Relaxed structures from a DFT study of As on Ge's site at the intrinsic stacking fault on (111) in Ge (Fd-3m)

They can include metastable forms and reference structures, such as a clean host or a free molecule. Learned potentials proposed many of the starting structures, and made any amorphous part.

A guest at one site (AsGe191, charge +1), relaxed in r2SCAN:
192
Lattice="12.042 -6.9525 0 0 13.9049 0 0 0 26.2616" pbc="T T T"
Ge 6.023 -3.478 2.436
Ge 10.035 -3.477 2.434
Ge 0 0 2.434
Ge 4.014 -0.001 2.435
Ge 8.028 0 2.432
Ge 2.007 3.476 2.434
Ge 6.02 3.475 2.436
Ge 10.035 3.476 2.434
Ge 0 6.954 2.436
Ge 4.014 6.952 2.432
Ge 8.028 6.952 2.434
Ge 2.007 10.428 2.434
Ge 6.023 -1.159 3.249
Ge 10.035 -1.158 3.249
Ge 8.028 2.317 3.249
Ge 2.008 5.794 3.249
Ge 6.021 5.793 3.249
Ge 4.015 9.269 3.249
Ge 8.031 -4.637 3.254
Ge 2.007 -1.159 3.25
Ge 0.001 2.317 3.25
Ge 4.012 2.316 3.254
Ge 10.036 5.794 3.25
Ge 0.001 9.273 3.254
Ge 8.029 -4.636 5.714
Ge 2.009 -1.16 5.709
Ge 6.023 -1.159 5.706
Ge 10.035 -1.158 5.706
Ge 0 2.32 5.709
Ge 4.014 2.317 5.714
Ge 8.028 2.316 5.706
Ge 2.008 5.794 5.706
Ge 6.02 5.793 5.706
Ge 10.033 5.792 5.709
Ge 0 9.27 5.714
Ge 4.015 9.268 5.706
Ge 10.041 -5.797 6.528
Ge 4.018 -2.319 6.521
Ge 8.03 -2.316 6.525
Ge 2.003 1.156 6.527
Ge 6.023 1.157 6.525
Ge 10.034 1.159 6.525
Ge 0.001 4.638 6.521
Ge 4.014 4.636 6.525
Ge 8.026 4.633 6.521
Ge 2.009 8.111 6.525
Ge 6.021 8.11 6.525
Ge 0.001 11.593 6.528
Ge 10.014 -5.783 8.991
Ge 4.018 -2.321 8.975
Ge 8.023 -2.315 8.98
Ge 2.026 1.169 8.991
Ge 6.026 1.16 8.981
Ge 10.033 1.152 8.98
Ge -0.001 4.64 8.975
Ge 4.017 4.638 8.981
Ge 8.022 4.631 8.975
Ge 2.008 8.105 8.98
Ge 6.015 8.112 8.98
Ge -0.001 11.564 8.991
Ge 6.023 -3.478 9.805
Ge 10.036 -3.464 9.801
Ge 0 0 9.762
Ge 4.024 -0.007 9.801
Ge 8.028 0 9.809
Ge 2.006 3.488 9.801
Ge 6.019 3.475 9.805
Ge 10.024 3.47 9.801
Ge 8.018 6.945 9.801
Ge 0 6.954 9.805
Ge 4.014 6.952 9.809
Ge 2.018 10.423 9.801
Ge 6.027 -3.479 12.279
Ge 10.049 -3.459 12.272
As 0.001 0 12.287
Ge 4.023 -0.02 12.272
Ge 8.029 0 12.283
Ge 1.994 3.493 12.271
Ge 6.017 3.473 12.279
Ge 10.015 3.48 12.271
Ge 8.021 6.933 12.271
Ge 0.001 6.959 12.279
Ge 4.015 6.952 12.283
Ge 2.03 10.431 12.271
Ge 9.999 -5.774 13.128
Ge 4.025 -2.324 13.123
Ge 8.029 -2.323 13.119
Ge 2.042 1.179 13.128
Ge 6.017 1.159 13.119
Ge 10.038 1.162 13.119
Ge 0 4.648 13.123
Ge 4.013 4.629 13.119
Ge 8.017 4.628 13.124
Ge 2.004 8.113 13.119
Ge 6.025 8.112 13.119
Ge 0 11.545 13.128
Ge 10.041 -5.797 15.609
Ge 4.018 -2.32 15.596
Ge 8.028 -2.318 15.593
Ge 2.002 1.155 15.609
Ge 6.022 1.159 15.593
Ge 10.036 1.158 15.593
Ge 0.001 4.639 15.595
Ge 4.015 4.635 15.593
Ge 8.025 4.633 15.596
Ge 2.007 8.111 15.593
Ge 6.021 8.111 15.593
Ge 0.001 11.593 15.609
Ge 6.025 -3.478 16.418
Ge 10.037 -3.47 16.415
Ge 0.001 0 16.43
Ge 4.02 -0.003 16.415
Ge 8.029 0 16.415
Ge 2.008 3.482 16.415
Ge 6.02 3.475 16.418
Ge 10.031 3.474 16.415
Ge 8.025 6.949 16.415
Ge 0.001 6.956 16.418
Ge 4.015 6.953 16.415
Ge 2.013 10.427 16.415
Ge 6.021 -3.477 18.873
Ge 10.035 -3.478 18.873
Ge 0 -0.001 18.887
Ge 4.013 0.001 18.872
Ge 8.028 -0.001 18.871
Ge 2.008 3.475 18.873
Ge 6.021 3.476 18.873
Ge 10.036 3.476 18.873
Ge 0 6.952 18.873
Ge 4.014 6.952 18.871
Ge 8.029 6.953 18.873
Ge 2.006 10.428 18.873
Ge 8.028 -4.635 19.69
Ge 2.011 -1.161 19.692
Ge 6.022 -1.159 19.688
Ge 10.036 -1.159 19.688
Ge 0.001 2.32 19.692
Ge 4.015 2.318 19.69
Ge 8.029 2.317 19.688
Ge 2.008 5.794 19.688
Ge 6.022 5.794 19.688
Ge 10.033 5.792 19.692
Ge 0.001 9.269 19.69
Ge 4.015 9.269 19.688
Ge 8.028 -4.635 22.148
Ge 2.008 -1.16 22.15
Ge 6.021 -1.159 22.147
Ge 10.035 -1.16 22.147
Ge 0 2.318 22.15
Ge 4.014 2.317 22.148
Ge 8.029 2.317 22.147
Ge 2.007 5.793 22.147
Ge 6.022 5.794 22.147
Ge 10.035 5.793 22.15
Ge 0 9.27 22.148
Ge 4.014 9.27 22.147
Ge 10.035 -5.794 22.965
Ge 4.016 -2.318 22.965
Ge 8.028 -2.318 22.963
Ge 2.008 1.159 22.965
Ge 6.022 1.159 22.963
Ge 10.036 1.158 22.963
Ge 0.001 4.636 22.965
Ge 4.015 4.635 22.963
Ge 8.028 4.634 22.965
Ge 2.008 8.111 22.963
Ge 6.022 8.111 22.963
Ge 0.001 11.587 22.964
Ge 10.035 -5.794 25.422
Ge 4.015 -2.318 25.423
Ge 8.028 -2.318 25.421
Ge 2.007 1.158 25.422
Ge 6.021 1.158 25.421
Ge 10.035 1.158 25.421
Ge 0 4.635 25.423
Ge 4.014 4.634 25.421
Ge 8.027 4.634 25.423
Ge 2.007 8.111 25.421
Ge 6.021 8.111 25.421
Ge 0 11.587 25.422
Ge 6.023 -3.477 26.239
Ge 10.036 -3.476 26.238
Ge 0.001 0 26.238
Ge 4.015 0 26.238
Ge 8.029 0 26.236
Ge 2.008 3.476 26.238
Ge 6.02 3.475 26.239
Ge 10.036 3.476 26.238
Ge 0.001 6.954 26.239
Ge 4.015 6.952 26.236
Ge 8.029 6.952 26.238
Ge 2.008 10.429 26.238

A guest at one site (AsGe191, charge +1), relaxed in r2SCAN:
192
Lattice="12.042 -6.9525 0 0 13.9049 0 0 0 26.2616" pbc="T T T"
Ge 6.024 -3.478 2.435
Ge 10.034 -3.475 2.431
Ge 0 0 2.429
Ge 4.016 -0.001 2.431
Ge 8.028 0 2.43
Ge 2.008 3.478 2.431
Ge 6.019 3.475 2.435
Ge 10.034 3.474 2.431
Ge 0 6.955 2.435
Ge 4.014 6.952 2.43
Ge 8.026 6.952 2.431
Ge 2.008 10.427 2.431
Ge 2.008 -1.159 3.242
Ge 6.023 -1.159 3.249
Ge 10.036 -1.157 3.249
Ge 0.001 2.319 3.242
Ge 8.027 2.317 3.249
Ge 2.008 5.796 3.249
Ge 6.02 5.793 3.249
Ge 10.035 5.793 3.242
Ge 4.016 9.269 3.249
Ge 8.033 -4.637 3.252
Ge 4.011 2.315 3.253
Ge 0.001 9.274 3.252
Ge 8.026 -4.634 5.715
Ge 2.016 -1.164 5.7
Ge 6.024 -1.16 5.706
Ge 10.034 -1.157 5.706
Ge 0 2.328 5.7
Ge 4.016 2.318 5.715
Ge 8.026 2.315 5.706
Ge 2.008 5.796 5.706
Ge 6.019 5.793 5.706
Ge 10.027 5.788 5.7
Ge 0 9.267 5.715
Ge 4.016 9.268 5.706
Ge 10.046 -5.8 6.51
Ge 4.02 -2.321 6.524
Ge 8.031 -2.316 6.528
Ge 1.997 1.153 6.51
Ge 6.022 1.156 6.528
Ge 10.033 1.16 6.528
Ge 0.001 4.642 6.524
Ge 4.012 4.637 6.528
Ge 8.023 4.632 6.524
Ge 2.01 8.113 6.528
Ge 6.022 8.109 6.528
Ge 0.001 11.6 6.51
Ge 9.997 -5.772 8.972
Ge 4.023 -2.324 8.977
Ge 8.028 -2.321 8.983
Ge 2.044 1.18 8.972
Ge 6.018 1.159 8.983
Ge 10.037 1.16 8.983
Ge -0.001 4.646 8.977
Ge 4.013 4.631 8.983
Ge 8.018 4.629 8.977
Ge 2.004 8.112 8.983
Ge 6.023 8.111 8.983
Ge -0.001 11.543 8.972
Ge 6.026 -3.479 9.817
Ge 10.047 -3.459 9.825
As 0 0 9.81
Ge 4.023 -0.019 9.825
Ge 8.028 0 9.817
Ge 1.995 3.493 9.825
Ge 6.016 3.473 9.818
Ge 10.014 3.478 9.825
Ge 8.019 6.934 9.825
Ge 0 6.958 9.817
Ge 4.014 6.952 9.817
Ge 2.028 10.43 9.825
Ge 6.023 -3.477 12.29
Ge 10.036 -3.464 12.296
Ge 0 0 12.333
Ge 4.025 -0.006 12.295
Ge 8.029 0 12.291
Ge 2.007 3.489 12.295
Ge 6.021 3.475 12.291
Ge 10.025 3.47 12.296
Ge 8.018 6.946 12.295
Ge 0 6.954 12.29
Ge 4.015 6.952 12.291
Ge 2.019 10.423 12.296
Ge 10.014 -5.783 13.108
Ge 4.018 -2.321 13.125
Ge 8.023 -2.315 13.121
Ge 2.026 1.17 13.108
Ge 6.025 1.16 13.121
Ge 10.034 1.153 13.121
Ge 0 4.64 13.125
Ge 4.018 4.637 13.121
Ge 8.023 4.632 13.125
Ge 2.007 8.105 13.121
Ge 6.015 8.113 13.121
Ge 0 11.564 13.108
Ge 10.039 -5.796 15.591
Ge 4.016 -2.319 15.598
Ge 8.028 -2.317 15.595
Ge 2.004 1.157 15.591
Ge 6.022 1.159 15.595
Ge 10.035 1.158 15.595
Ge 0.001 4.637 15.598
Ge 4.015 4.635 15.595
Ge 8.027 4.634 15.598
Ge 2.008 8.111 15.595
Ge 6.021 8.111 15.595
Ge 0 11.591 15.591
Ge 6.024 -3.477 16.417
Ge 10.036 -3.476 16.412
Ge 0.001 0 16.415
Ge 4.016 0 16.412
Ge 8.029 0 16.416
Ge 2.008 3.477 16.413
Ge 6.021 3.476 16.417
Ge 10.036 3.476 16.412
Ge 0.001 6.954 16.417
Ge 4.015 6.953 16.416
Ge 8.029 6.953 16.412
Ge 2.008 10.429 16.412
Ge 6.021 -3.477 18.872
Ge 10.035 -3.478 18.869
Ge 0 0 18.873
Ge 4.013 0.001 18.87
Ge 8.028 0 18.872
Ge 2.008 3.474 18.87
Ge 6.021 3.476 18.872
Ge 10.037 3.476 18.87
Ge 0 6.952 18.872
Ge 4.014 6.952 18.871
Ge 8.029 6.953 18.87
Ge 2.005 10.429 18.87
Ge 8.028 -4.635 19.687
Ge 2.008 -1.159 19.687
Ge 6.021 -1.158 19.686
Ge 10.036 -1.16 19.686
Ge 0.001 2.318 19.687
Ge 4.015 2.318 19.688
Ge 8.029 2.318 19.686
Ge 2.008 5.793 19.686
Ge 6.022 5.794 19.686
Ge 10.035 5.793 19.687
Ge 0.001 9.27 19.688
Ge 4.014 9.27 19.686
Ge 8.028 -4.635 22.145
Ge 2.007 -1.159 22.146
Ge 6.021 -1.159 22.145
Ge 10.035 -1.16 22.144
Ge 0 2.317 22.146
Ge 4.014 2.317 22.145
Ge 8.029 2.318 22.144
Ge 2.007 5.793 22.145
Ge 6.022 5.794 22.144
Ge 10.035 5.793 22.146
Ge 0 9.27 22.145
Ge 4.013 9.27 22.144
Ge 10.036 -5.794 22.961
Ge 4.015 -2.318 22.962
Ge 8.028 -2.317 22.961
Ge 2.008 1.159 22.961
Ge 6.022 1.159 22.961
Ge 10.036 1.158 22.961
Ge 0.001 4.635 22.962
Ge 4.015 4.635 22.961
Ge 8.028 4.635 22.962
Ge 2.008 8.111 22.961
Ge 6.021 8.112 22.961
Ge 0.001 11.587 22.961
Ge 10.035 -5.794 25.419
Ge 4.015 -2.318 25.421
Ge 8.028 -2.317 25.419
Ge 2.008 1.159 25.419
Ge 6.022 1.159 25.419
Ge 10.035 1.158 25.418
Ge 0 4.636 25.421
Ge 4.015 4.635 25.418
Ge 8.027 4.634 25.421
Ge 2.007 8.111 25.419
Ge 6.021 8.111 25.418
Ge 0 11.587 25.419
Ge 6.023 -3.477 26.237
Ge 10.035 -3.476 26.235
Ge 0.001 0 26.233
Ge 4.015 0 26.235
Ge 8.029 0 26.235
Ge 2.008 3.477 26.235
Ge 6.02 3.475 26.237
Ge 10.036 3.476 26.235
Ge 0.001 6.954 26.237
Ge 4.015 6.953 26.235
Ge 8.028 6.953 26.235
Ge 2.008 10.428 26.235

A guest at one site (AsGe191, charge +1), relaxed in r2SCAN:
192
Lattice="12.042 -6.9525 0 0 13.9049 0 0 0 26.2616" pbc="T T T"
Ge 6.021 -3.477 2.43
Ge 10.036 -3.476 2.436
Ge 4.016 -0.001 2.431
Ge 8.029 0 2.43
Ge 2.007 3.479 2.43
Ge 6.021 3.476 2.436
Ge 10.035 3.476 2.43
Ge 0 6.953 2.43
Ge 4.014 6.953 2.43
Ge 8.027 6.953 2.43
Ge 12.04 6.951 2.43
Ge 2.007 10.429 2.436
Ge 8.028 -4.635 3.248
Ge 2.008 -1.152 3.249
Ge 6.023 -1.159 3.246
Ge 10.036 -1.157 3.248
Ge 0.006 2.315 3.249
Ge 4.01 2.315 3.249
Ge 8.029 2.317 3.248
Ge 2.008 5.796 3.246
Ge 6.021 5.795 3.248
Ge 10.034 5.793 3.246
Ge 0 9.27 3.248
Ge 4.016 9.27 3.248
Ge 8.023 -4.633 5.706
Ge 12.022 -4.624 5.714
Ge 6.025 -1.161 5.703
Ge 10.03 -1.155 5.706
Ge 4.034 2.329 5.713
Ge 8.034 2.32 5.706
Ge 2.007 5.798 5.703
Ge 6.026 5.798 5.706
Ge 10.031 5.791 5.703
Ge -0.001 9.264 5.706
Ge 4.015 9.264 5.706
Ge 2.007 12.724 5.713
Ge 4.023 -2.323 6.522
Ge 8.03 -2.318 6.528
Ge 2.008 1.159 6.483
Ge 6.031 1.155 6.522
Ge 10.036 1.159 6.53
Ge -0.001 4.646 6.522
Ge 4.016 4.646 6.522
Ge 8.028 4.635 6.528
Ge 12.034 4.629 6.522
Ge 2.008 8.113 6.528
Ge 6.022 8.112 6.53
Ge 10.026 8.107 6.522
Ge 10.026 -5.775 8.974
Ge 8.021 -2.314 8.982
Ge 12.02 -2.32 8.974
As 2.006 1.158 8.986
Ge 6.029 1.177 8.974
Ge 10.035 1.159 8.985
Ge 4.034 4.632 8.974
Ge 8.033 4.638 8.982
Ge 2.007 8.104 8.982
Ge 6.021 8.111 8.985
Ge 0.011 11.57 8.974
Ge 4.001 11.57 8.974
Ge 6.02 -3.472 9.818
Ge 10.024 -3.47 9.821
Ge 4.049 -0.021 9.828
Ge 8.024 -0.001 9.818
Ge 2.007 3.517 9.827
Ge 6.032 3.482 9.821
Ge 10.036 3.48 9.818
Ge 0.003 6.95 9.819
Ge 4.011 6.95 9.818
Ge 12.007 6.932 9.828
Ge 8.032 6.951 9.819
Ge 2.007 10.416 9.821
Ge 6.022 -3.476 12.292
Ge 10.032 -3.474 12.293
Ge 0.006 0.003 12.307
Ge 4.009 0.003 12.307
Ge 8.029 0 12.291
Ge 2.007 3.471 12.307
Ge 6.025 3.478 12.293
Ge 10.035 3.477 12.292
Ge 0.001 6.954 12.292
Ge 4.014 6.954 12.291
Ge 8.028 6.952 12.292
Ge 2.008 10.425 12.293
Ge 10.03 -5.791 13.117
Ge 8.025 -2.316 13.12
Ge 12.037 -2.316 13.117
Ge 2.006 1.159 13.132
Ge 6.025 1.161 13.117
Ge 10.034 1.159 13.118
Ge 4.018 4.637 13.117
Ge 8.03 4.636 13.12
Ge 2.006 8.108 13.12
Ge 6.02 8.111 13.118
Ge 0 11.582 13.117
Ge 4.013 11.582 13.117
Ge 10.036 -5.793 15.594
Ge 4.014 -2.317 15.594
Ge 8.028 -2.317 15.595
Ge 2.007 1.159 15.607
Ge 6.021 1.159 15.594
Ge 10.035 1.159 15.593
Ge 0 4.635 15.594
Ge 4.014 4.635 15.594
Ge 8.029 4.635 15.595
Ge 2.007 8.111 15.595
Ge 6.021 8.111 15.593
Ge 0.001 11.588 15.594
Ge 6.022 -3.476 16.414
Ge 10.036 -3.475 16.414
Ge 4.018 -0.001 16.417
Ge 8.029 0.001 16.414
Ge 2.008 3.48 16.417
Ge 6.022 3.477 16.414
Ge 10.036 3.477 16.414
Ge 0.001 6.953 16.414
Ge 4.015 6.953 16.414
Ge 8.029 6.953 16.414
Ge 12.04 6.952 16.417
Ge 2.008 10.429 16.414
Ge 6.02 -3.476 18.87
Ge 10.035 -3.476 18.87
Ge -0.001 0 18.873
Ge 4.014 0 18.873
Ge 8.028 0 18.87
Ge 2.007 3.477 18.873
Ge 6.021 3.476 18.87
Ge 10.035 3.476 18.87
Ge 0 6.952 18.87
Ge 4.014 6.952 18.87
Ge 8.028 6.953 18.87
Ge 2.007 10.429 18.87
Ge 8.028 -4.634 19.686
Ge 2.007 -1.159 19.687
Ge 6.022 -1.159 19.688
Ge 10.035 -1.158 19.686
Ge 0 2.318 19.687
Ge 4.015 2.318 19.687
Ge 8.029 2.318 19.686
Ge 2.007 5.795 19.688
Ge 6.022 5.794 19.686
Ge 10.034 5.793 19.688
Ge 0.001 9.27 19.686
Ge 4.014 9.27 19.686
Ge 8.028 -4.635 22.144
Ge 2.007 -1.159 22.145
Ge 6.022 -1.159 22.146
Ge 10.035 -1.159 22.144
Ge 0 2.318 22.145
Ge 4.014 2.318 22.145
Ge 8.028 2.318 22.144
Ge 2.007 5.795 22.146
Ge 6.021 5.794 22.144
Ge 10.034 5.793 22.146
Ge 0 9.27 22.144
Ge 4.014 9.27 22.144
Ge 10.035 -5.793 22.961
Ge 4.014 -2.317 22.961
Ge 8.03 -2.318 22.962
Ge 2.008 1.159 22.96
Ge 6.022 1.159 22.961
Ge 10.036 1.159 22.96
Ge 0 4.635 22.961
Ge 4.015 4.635 22.961
Ge 8.027 4.635 22.962
Ge 2.008 8.113 22.962
Ge 6.022 8.112 22.96
Ge 0.001 11.588 22.961
Ge 10.035 -5.794 25.419
Ge 4.014 -2.318 25.419
Ge 8.03 -2.318 25.421
Ge 2.007 1.159 25.418
Ge 6.021 1.159 25.419
Ge 10.035 1.159 25.417
Ge 0 4.635 25.419
Ge 4.014 4.635 25.419
Ge 8.027 4.634 25.421
Ge 2.007 8.113 25.421
Ge 6.021 8.111 25.417
Ge 0 11.587 25.419
Ge 6.022 -3.476 26.234
Ge 10.038 -3.477 26.238
Ge 0.001 0.001 26.234
Ge 4.014 0.001 26.234
Ge 8.029 0 26.234
Ge 2.008 3.476 26.234
Ge 6.019 3.475 26.238
Ge 10.035 3.476 26.234
Ge 0 6.953 26.234
Ge 4.015 6.953 26.234
Ge 8.028 6.953 26.234
Ge 2.008 10.432 26.238

A guest at one site (AsGe191, charge +1), relaxed in r2SCAN:
192
Lattice="12.042 -6.9525 0 0 13.9049 0 0 0 26.2616" pbc="T T T"
Ge 6.016 -3.472 2.43
Ge 10.014 -3.476 2.422
As 0 0.001 2.435
Ge 4.023 0.018 2.422
Ge 8.028 0.001 2.431
Ge 2.027 3.476 2.422
Ge 6.026 3.48 2.43
Ge 10.046 3.46 2.422
Ge 0 6.947 2.43
Ge 4.014 6.953 2.431
Ge 8.019 6.971 2.422
Ge 1.996 10.413 2.422
Ge 8.019 -4.628 3.265
Ge 2.044 -1.179 3.273
Ge 6.019 -1.159 3.261
Ge 10.037 -1.159 3.262
Ge 4.024 2.324 3.265
Ge 8.028 2.322 3.262
Ge 0 2.362 3.273
Ge 2.005 5.793 3.261
Ge 6.024 5.794 3.262
Ge 9.998 5.773 3.273
Ge 0 9.26 3.265
Ge 4.014 9.274 3.262
Ge 8.022 -4.631 5.721
Ge 1.996 -1.152 5.736
Ge 6.021 -1.155 5.718
Ge 10.032 -1.159 5.718
Ge 0 2.306 5.736
Ge 4.019 2.321 5.721
Ge 8.03 2.317 5.718
Ge 2.009 5.793 5.718
Ge 6.02 5.797 5.718
Ge 10.045 5.801 5.736
Ge 0 9.264 5.721
Ge 4.011 9.269 5.718
Ge 10.026 -5.788 6.546
Ge 4.016 -2.317 6.531
Ge 8.027 -2.315 6.54
Ge 2.016 1.165 6.546
Ge 6.023 1.16 6.539
Ge 10.035 1.158 6.539
Ge 0 4.638 6.531
Ge 4.015 4.638 6.54
Ge 8.026 4.635 6.531
Ge 2.008 8.11 6.539
Ge 6.019 8.113 6.539
Ge 0 11.578 6.546
Ge 10.033 -5.793 9.001
Ge 4.009 -2.315 8.991
Ge 8.026 -2.316 8.995
Ge 2.007 1.16 9.001
Ge 6.021 1.16 8.995
Ge 10.034 1.158 8.995
Ge -0.001 4.631 8.991
Ge 4.014 4.636 8.995
Ge 8.031 4.638 8.991
Ge 2.006 8.11 8.995
Ge 6.019 8.112 8.995
Ge -0.001 11.587 9.002
Ge 6.018 -3.474 9.812
Ge 10.034 -3.474 9.816
Ge 0 0.001 9.818
Ge 4.016 0.001 9.816
Ge 8.028 0.001 9.816
Ge 2.008 3.479 9.816
Ge 6.023 3.478 9.812
Ge 10.034 3.475 9.816
Ge 0 6.951 9.812
Ge 4.014 6.953 9.816
Ge 8.026 6.954 9.816
Ge 2.007 10.428 9.816
Ge 6.02 -3.474 12.288
Ge 10.036 -3.475 12.291
Ge 0 0.001 12.292
Ge 4.015 0.001 12.291
Ge 8.029 0.001 12.29
Ge 2.007 3.478 12.291
Ge 6.023 3.478 12.288
Ge 10.035 3.477 12.291
Ge 0 6.952 12.288
Ge 4.014 6.954 12.29
Ge 8.028 6.953 12.291
Ge 2.008 10.43 12.291
Ge 10.034 -5.793 13.114
Ge 4.013 -2.317 13.115
Ge 8.027 -2.317 13.113
Ge 2.007 1.16 13.114
Ge 6.021 1.16 13.113
Ge 10.035 1.159 13.113
Ge -0.001 4.636 13.115
Ge 4.014 4.635 13.113
Ge 8.027 4.636 13.115
Ge 2.006 8.111 13.113
Ge 6.02 8.113 13.113
Ge -0.001 11.587 13.113
Ge 10.035 -5.793 15.589
Ge 4.015 -2.317 15.591
Ge 8.028 -2.317 15.588
Ge 2.008 1.16 15.589
Ge 6.021 1.16 15.588
Ge 10.036 1.16 15.588
Ge 0 4.637 15.591
Ge 4.015 4.636 15.588
Ge 8.028 4.636 15.591
Ge 2.007 8.112 15.588
Ge 6.021 8.113 15.588
Ge 0 11.588 15.589
Ge 6.023 -3.475 16.41
Ge 10.036 -3.475 16.408
Ge 0.001 0.002 16.407
Ge 4.015 0.002 16.409
Ge 8.029 0.002 16.407
Ge 2.008 3.478 16.408
Ge 6.021 3.477 16.41
Ge 10.036 3.478 16.408
Ge 0.001 6.955 16.41
Ge 4.015 6.954 16.407
Ge 8.029 6.954 16.408
Ge 2.008 10.43 16.408
Ge 6.022 -3.476 18.866
Ge 10.035 -3.475 18.864
Ge 0 0.001 18.863
Ge 4.014 0.001 18.864
Ge 8.028 0.001 18.863
Ge 2.007 3.477 18.864
Ge 6.019 3.476 18.866
Ge 10.035 3.477 18.864
Ge 0 6.955 18.866
Ge 4.014 6.953 18.863
Ge 8.028 6.953 18.864
Ge 2.007 10.429 18.864
Ge 8.031 -4.635 19.683
Ge 2.007 -1.157 19.679
Ge 6.022 -1.158 19.679
Ge 10.035 -1.157 19.679
Ge 0 2.318 19.679
Ge 4.012 2.317 19.683
Ge 8.028 2.318 19.679
Ge 2.008 5.795 19.679
Ge 6.021 5.795 19.679
Ge 10.036 5.795 19.679
Ge 0 9.274 19.683
Ge 4.015 9.271 19.679
Ge 8.029 -4.635 22.143
Ge 2.009 -1.159 22.138
Ge 6.022 -1.158 22.137
Ge 10.034 -1.157 22.137
Ge 0 2.321 22.138
Ge 4.013 2.318 22.143
Ge 8.028 2.318 22.137
Ge 2.007 5.795 22.137
Ge 6.02 5.795 22.137
Ge 10.033 5.793 22.138
Ge 0 9.272 22.143
Ge 4.014 9.27 22.137
Ge 10.041 -5.796 22.957
Ge 4.016 -2.317 22.954
Ge 8.029 -2.315 22.955
Ge 2.002 1.157 22.956
Ge 6.022 1.159 22.955
Ge 10.034 1.16 22.955
Ge 0 4.638 22.954
Ge 4.014 4.637 22.955
Ge 8.027 4.635 22.954
Ge 2.009 8.112 22.955
Ge 6.021 8.112 22.955
Ge 0 11.595 22.956
Ge 10.016 -5.782 25.421
Ge 4.018 -2.319 25.41
Ge 8.023 -2.313 25.412
Ge 2.026 1.171 25.421
Ge 6.026 1.162 25.412
Ge 10.034 1.154 25.412
Ge 0 4.641 25.411
Ge 4.018 4.639 25.412
Ge 8.024 4.633 25.411
Ge 2.007 8.106 25.412
Ge 6.016 8.114 25.412
Ge 0 11.567 25.421
Ge 6.023 -3.476 26.235
Ge 10.034 -3.465 26.229
Ge 0.001 0.001 26.192
Ge 4.024 -0.003 26.23
Ge 8.028 0.001 26.236
Ge 2.008 3.488 26.229
Ge 6.02 3.477 26.235
Ge 10.027 3.471 26.23
Ge 8.019 6.949 26.23
Ge 0 6.955 26.235
Ge 4.014 6.954 26.236
Ge 2.016 10.424 26.23
